Relaxed crystal structures

SiO2 (Cm), relaxed in r2SCAN:
{"group": "Cm", "cell": {"a": 10.437, "b": 15.082, "c": 8.926, "beta": 105.6}, "sites": [["Si", "4b", 0, 0.1022, 0], ["Si", "4b", 0.0474, 0.2563, 0.7947], ["Si", "4b", 0.0985, 0.102, 0.3596], ["Si", "4b", 0.2077, 0.3975, 0.0193], ["Si", "4b", 0.2513, 0.2448, 0.5845], ["Si", "4b", 0.3054, 0.398, 0.3781], ["O", "2a", 0.0327, 0, 0.9714], ["O", "2a", 0.1469, 0, 0.3822], ["O", "2a", 0.6618, 0, -0.0016], ["O", "2a", 0.7705, 0, 0.4044], ["O", "4b", 0.0576, 0.1632, 0.8862], ["O", "4b", 0.069, 0.1291, 0.1785], ["O", "4b", 0.091, 0.3364, 0.9174], ["O", "4b", 0.1439, 0.2516, 0.6827], ["O", "4b", 0.2134, 0.1645, 0.4612], ["O", "4b", 0.237, 0.3696, 0.2001], ["O", "4b", 0.2494, 0.3373, 0.4934], ["O", "4b", 0.3407, 0.3839, 0.9617], ["O", "4b", 0.3968, 0.2254, 0.6964], ["O", "4b", 0.4649, 0.3856, 0.4165]]}
